Relaxed structures: I4/mmm SnF4(001) on P-4m2 Ga2AsP(001) [zincblende (100)]

2 cells of SnF4(001) on 2 of Ga2AsP(001), with [1-10] along [110]; the film is strained by −3.8% and −3.8% in the plane and +0.4% along its normal. The learned potential PET-MAD placed the film on the substrate, for up to three pairs of terminations. DFT then relaxed up to 6 Å on each side of the interface, with the rest of the substrate held and the rest of the film rigid, and the same atoms of each slab alone.

The strained slab of I4/mmm SnF4(001) alone (40 F and 10 Sn atoms), relaxed in r2SCAN+rVV10:
50
Lattice="3.9122 3.9122 0 -3.9122 3.9122 0 0 0 33.6" pbc="T T F"
F -1.909 5.623 7.135
F 2 5.635 7.135
F 0.044 1.2 8.973
F -1.395 3.673 8.98
F 1.484 3.673 8.968
Sn -1.912 5.629 9.009
Sn 2 5.629 9.008
F 0.044 6.146 8.975
F -1.911 5.636 10.899
F 2.003 5.626 10.899
F 0.048 3.677 11.205
F 0.053 7.588 11.205
F 0.05 1.721 13.092
F -1.904 3.678 13.094
Sn 0.052 3.677 13.094
F 2.008 3.678 13.094
F 0.05 5.633 13.092
Sn 0.052 7.589 13.094
F 0.049 3.676 15.005
F -1.903 5.633 15.002
F 2.009 5.633 15.002
F 0.049 7.588 15.005
F 0.052 1.722 16.913
F -1.906 3.677 16.911
F 2.006 3.677 16.911
Sn -1.904 5.633 16.913
F 0.052 5.634 16.913
Sn 2.008 5.633 16.913
F 0.053 3.677 18.82
F -1.907 5.632 18.823
F 2.005 5.632 18.823
F 0.053 7.589 18.82
F 0.05 1.721 20.729
F -1.904 3.678 20.731
Sn 0.052 3.677 20.731
F 2.008 3.678 20.731
F 0.05 5.633 20.729
Sn 0.052 7.589 20.731
F 0.051 3.679 22.633
F 0.051 7.591 22.633
F -1.912 5.634 22.741
F 2 5.634 22.741
Sn -1.916 5.626 24.641
Sn 1.996 5.626 24.641
F 0.04 1.725 24.66
F -1.894 3.671 24.662
F 2.018 3.671 24.662
F 0.04 5.637 24.66
F -1.932 5.625 26.524
F 1.98 5.625 26.524

The interface (8 As, 40 F, 16 Ga, 8 P and 10 Sn atoms), relaxed in r2SCAN+rVV10:
82
Lattice="3.9122 3.9122 0 -3.9122 3.9122 0 0 0 56" pbc="T T F"
Ga -1.956 3.915 7.481
As 0.32 3.918 7.594
As 3.59 3.916 7.6
Ga -0.001 1.961 9.123
Ga 0.001 5.872 9.126
P -1.954 1.963 10.499
P -1.957 5.862 10.5
Ga -1.956 3.912 11.831
Ga 1.956 3.912 11.831
As 0 0 13.27
As 0 3.912 13.27
Ga 0 1.956 14.709
Ga 0 5.868 14.709
P -1.956 1.956 16.05
P 1.956 1.956 16.05
Ga -1.956 3.912 17.392
Ga 1.956 3.912 17.392
As 0 0 18.831
As 0 3.912 18.831
Ga 0 1.956 20.27
Ga 0 5.868 20.27
P -1.956 1.956 21.611
P 1.956 1.956 21.611
Ga -1.955 3.912 22.97
Ga 1.958 3.912 22.958
As 0.011 3.909 24.387
As 3.905 3.908 24.387
Ga 0.002 1.952 25.877
Ga 0.006 5.863 25.878
P -1.952 2.158 27.228
P -1.953 5.654 27.22
Ga 1.961 3.904 27.854
F 3.533 3.884 29.249
F 0.403 3.895 29.257
F -1.941 4.394 30.791
F -0.477 1.992 30.982
F 0.509 5.904 30.998
Sn 0.014 0.042 31.191
Sn 0.013 3.954 31.202
F 1.971 3.435 31.282
F -3.76 3.8 33.09
F -0.083 3.772 33.101
F 1.988 5.613 33.187
F -1.902 5.701 33.189
F 0.044 1.75 35.092
F -1.914 3.705 35.09
F 1.998 3.705 35.09
Sn -1.912 5.661 35.092
F 0.044 5.662 35.092
Sn 2.001 5.661 35.092
F 0.046 3.705 37
F -1.914 5.66 37.003
F 1.998 5.66 37.003
F 0.046 7.617 37
F 0.042 1.749 38.909
F -1.912 3.706 38.911
Sn 0.045 3.705 38.911
F 2 3.706 38.911
F 0.042 5.661 38.909
Sn 0.045 7.617 38.911
F 0.042 3.704 40.822
F -1.91 5.661 40.818
F 2.002 5.661 40.818
F 0.042 7.617 40.822
F 0.044 1.75 42.729
F -1.914 3.705 42.727
F 1.998 3.705 42.727
Sn -1.912 5.661 42.73
F 0.044 5.662 42.729
Sn 2.001 5.661 42.73
F -1.912 5.663 44.631
F 2 5.663 44.631
F 0.037 3.706 44.739
F 0.037 7.618 44.739
Sn 0.033 3.698 46.639
Sn 0.033 7.611 46.639
F 0.055 1.744 46.66
F -1.923 3.709 46.658
F 1.989 3.709 46.658
F 0.055 5.656 46.66
F 0.016 3.697 48.522
F 0.016 7.61 48.522
